Relaxed structures: I-42d CuInSe2(110) on F-43m YPtSb(110)

2 cells of CuInSe2(110) on 3 of YPtSb(110), with [1-10] along [1-1-2]; the film is strained by −1.7% and −2.1% in the plane and +2.0% along its normal. The learned potential PET-MAD placed the film on the substrate, for up to three pairs of terminations. DFT then relaxed up to 6 Å on each side of the interface, with the rest of the substrate held and the rest of the film rigid, and the same atoms of each slab alone.

The interface (22 Cu, 22 In, 30 Pt, 30 Sb, 44 Se and 30 Y atoms), relaxed in r2SCAN+rVV10:
178
Lattice="4.6425 6.5655 0 -9.285 6.5655 0 0 0 57.6" pbc="T T F"
Sb -6.965 6.561 6.55
Sb -2.322 6.561 6.55
Sb 2.32 6.561 6.55
Y -2.319 3.272 6.651
Y -6.962 9.838 6.651
Y -2.319 9.838 6.651
Pt -4.64 4.957 6.846
Pt 0.002 4.957 6.846
Pt -4.64 11.523 6.846
Y 0 0.022 8.975
Pt -2.324 1.679 8.955
Sb -0.001 3.266 8.98
Y -4.642 6.588 8.975
Y 0 6.588 8.975
Pt -6.966 8.244 8.955
Pt -2.324 8.244 8.955
Sb -4.643 9.832 8.98
Sb -0.001 9.832 8.98
Y -2.321 3.283 11.292
Y 2.321 3.283 11.292
Pt -4.643 4.924 11.292
Pt 0 4.924 11.292
Sb -6.964 6.566 11.292
Sb -2.321 6.566 11.292
Sb 2.321 6.565 11.292
Y -2.321 9.848 11.292
Pt -4.643 11.49 11.292
Y 0 0 13.614
Pt -2.321 1.641 13.614
Sb -4.643 3.283 13.614
Sb 0 3.283 13.614
Y -4.643 6.566 13.614
Y 0 6.566 13.614
Pt -6.964 8.207 13.614
Pt -2.321 8.207 13.614
Sb -4.643 9.848 13.614
Y -2.321 3.283 15.935
Y 2.321 3.283 15.935
Pt -4.643 4.924 15.935
Pt 0 4.924 15.935
Sb -6.964 6.566 15.935
Sb -2.321 6.566 15.935
Sb 2.321 6.565 15.935
Y -2.321 9.848 15.935
Pt -4.643 11.49 15.935
Y 0 0 18.256
Pt -2.321 1.641 18.256
Sb -4.643 3.283 18.256
Sb 0 3.283 18.256
Y -4.643 6.566 18.256
Y 0 6.566 18.256
Pt -6.964 8.207 18.256
Pt -2.321 8.207 18.256
Sb -4.643 9.848 18.256
Y -2.321 3.283 20.577
Y 2.321 3.283 20.577
Pt -4.643 4.924 20.577
Pt 0 4.924 20.577
Sb -6.964 6.566 20.577
Sb -2.321 6.566 20.577
Sb 2.321 6.565 20.577
Y -2.321 9.848 20.577
Pt -4.643 11.49 20.577
Y 0 0 22.899
Pt -2.321 1.641 22.899
Sb -4.643 3.283 22.899
Sb 0 3.283 22.899
Y -4.643 6.566 22.899
Y 0 6.566 22.899
Pt -6.964 8.207 22.899
Pt -2.321 8.207 22.899
Sb -4.643 9.848 22.899
Y 2.271 3.359 25.134
Y -2.298 9.9 25.138
Pt -4.623 4.962 25.227
Sb -6.942 6.584 25.233
Sb -2.355 6.568 25.223
Sb 2.373 6.564 25.236
Y -2.305 3.292 25.252
Pt -0.034 4.996 25.302
Pt -4.613 11.525 25.32
Pt -6.918 8.242 27.311
Pt -2.459 8.155 27.347
Sb -4.688 9.62 27.266
Pt -2.067 1.526 27.379
Sb -0.125 9.797 27.436
Sb 0.181 3.336 27.627
Y 0.017 6.665 27.664
Y -4.646 6.277 27.85
Y -9.088 6.48 27.857
Se -6.643 7.242 29.738
Se -4.643 10.877 29.752
In -2.312 1.929 29.93
Se -2.54 4.612 29.941
Cu -0.081 4.657 29.861
In -2.473 7.997 29.914
Cu -7.122 5.049 30.306
Se 0.145 7.049 30.51
Cu -7.857 7.958 31.697
Se 1.085 3.801 31.833
In 3.35 5.049 31.929
Se -1.232 10.534 31.999
Se -0.966 1.047 32.075
In -3.53 5.143 32.237
Se -3.597 7.699 32.32
Cu -1.223 8.105 32.28
Cu -2.188 1.629 34.039
In 0.058 4.823 34.048
Se -6.951 7.481 33.95
Se 0.168 7.434 34.093
Se -4.846 10.702 34.169
In -2.382 11.467 34.152
Se -2.397 4.005 34.276
Cu -4.787 8.351 34.341
Se -3.578 7.296 36.077
Se 3.386 7.296 36.077
Cu -3.477 4.909 36.204
In -8.111 8.19 36.202
In -1.148 8.19 36.202
Cu -5.798 11.474 36.204
Se -5.761 4.214 36.329
Se 1.203 4.214 36.329
Se -2.277 4.212 38.163
Se -4.598 10.778 38.163
Cu 0.006 4.911 38.292
In -4.63 8.188 38.289
In 2.334 8.188 38.289
Cu -2.315 11.476 38.292
Se -7.061 7.297 38.414
Se -0.097 7.297 38.414
Se 1.065 4.013 40.249
Se -1.256 10.579 40.249
In -3.469 4.907 40.374
Cu -8.12 8.191 40.376
Cu -1.156 8.191 40.376
In -5.79 11.473 40.374
Se -1.118 0.931 40.501
Se -3.44 7.497 40.501
Se -6.919 7.495 42.335
Se 0.044 7.495 42.335
In 0.012 4.906 42.461
Cu -4.637 8.193 42.464
Cu 2.327 8.193 42.464
In -2.309 11.471 42.461
Se -2.418 4.014 42.586
Se -4.739 10.58 42.586
Se -3.578 7.296 44.421
Se 3.386 7.296 44.421
Cu -3.477 4.909 44.548
In -8.111 8.19 44.546
In -1.148 8.19 44.546
Cu -5.798 11.474 44.548
Se -5.761 4.214 44.673
Se 1.203 4.214 44.673
Se -2.292 4.228 46.501
Se -4.613 10.794 46.501
In -2.278 1.643 46.626
Cu 0 4.918 46.63
In -4.6 8.209 46.626
Cu -2.321 11.483 46.63
Se -7.035 7.313 46.775
Se -0.072 7.313 46.775
Se 1.04 3.909 48.545
Se -1.281 10.474 48.545
In -3.556 4.89 48.698
In 3.408 4.89 48.698
Se -1.035 0.917 48.783
Se -3.356 7.483 48.783
Cu -7.906 8.035 48.931
Cu -0.942 8.035 48.931
Cu -5.007 8.441 50.134
Cu 1.957 8.441 50.134
In -7.283 5.344 50.185
In -0.319 5.344 50.185
Se -2.456 4.114 50.902
Se -4.777 10.679 50.902
Se -6.968 7.645 51.079
Se -0.004 7.645 51.079

The strained slab of I-42d CuInSe2(110) alone (22 Cu, 22 In and 44 Se atoms), relaxed in r2SCAN+rVV10:
88
Lattice="4.6425 6.5655 0 -9.285 6.5655 0 0 0 34.56" pbc="T T F"
Se -7.192 7.304 6.578
Se -0.228 7.304 6.578
Se -2.338 4.243 6.751
Se -4.66 10.808 6.751
In -5.12 8.377 7.447
In 1.843 8.377 7.448
Cu -7.278 5.197 7.515
Cu -0.314 5.197 7.515
Cu -7.88 8.069 8.716
Cu -0.916 8.069 8.716
Se 1.121 3.958 8.879
Se -1.2 10.524 8.879
In -3.461 5.014 8.955
In 3.502 5.014 8.955
Se -0.998 1.019 9.11
Se -3.319 7.584 9.11
Se -6.902 7.493 10.879
Se 0.062 7.493 10.879
Cu -2.297 1.65 11.029
In 0.016 4.898 11.038
Cu -4.618 8.216 11.03
In -2.305 11.463 11.038
Se -2.423 4.039 11.155
Se -4.744 10.604 11.155
Se -3.561 7.309 12.986
Se 3.403 7.308 12.986
Cu -3.461 4.921 13.113
In -8.095 8.203 13.111
In -1.131 8.203 13.111
Cu -5.782 11.487 13.113
Se -5.744 4.226 13.238
Se 1.219 4.226 13.238
Se -2.26 4.225 15.072
Se -4.582 10.79 15.072
In -2.292 1.636 15.197
Cu -6.941 4.923 15.201
Cu 0.022 4.923 15.201
In -4.614 8.201 15.197
Se -7.044 7.31 15.323
Se -0.08 7.31 15.323
Se 1.081 4.026 17.158
Se -1.24 10.591 17.158
In -3.453 4.92 17.283
Cu -8.103 8.204 17.285
Cu -1.139 8.204 17.285
In -5.774 11.485 17.283
Se -1.102 0.944 17.41
Se -3.423 7.509 17.41
Se -6.903 7.508 19.244
Se 0.061 7.508 19.244
Cu -2.299 1.641 19.373
In -6.935 4.918 19.37
In 0.029 4.918 19.37
Cu -4.62 8.206 19.373
Se -2.402 4.027 19.495
Se -4.723 10.592 19.495
Se -3.561 7.309 21.33
Se 3.403 7.308 21.33
Cu -3.461 4.921 21.457
In -8.095 8.203 21.455
In -1.131 8.203 21.455
Cu -5.782 11.487 21.457
Se -5.744 4.226 21.582
Se 1.219 4.226 21.582
Se -2.276 4.241 23.41
Se -4.597 10.806 23.41
In -2.262 1.656 23.535
Cu -6.947 4.93 23.539
Cu 0.017 4.93 23.539
In -4.583 8.221 23.535
Se -7.019 7.326 23.684
Se -0.055 7.326 23.684
Se 1.056 3.921 25.454
Se -1.265 10.487 25.454
In -3.54 4.903 25.607
In 3.424 4.903 25.607
Se -1.018 0.93 25.692
Se -3.34 7.496 25.692
Cu -7.889 8.047 25.84
Cu -0.926 8.047 25.84
Cu -2.669 1.888 27.043
Cu -4.99 8.454 27.043
In -7.267 5.357 27.094
In -0.303 5.357 27.094
Se -2.44 4.126 27.811
Se -4.761 10.692 27.811
Se -6.952 7.658 27.988
Se 0.012 7.658 27.988
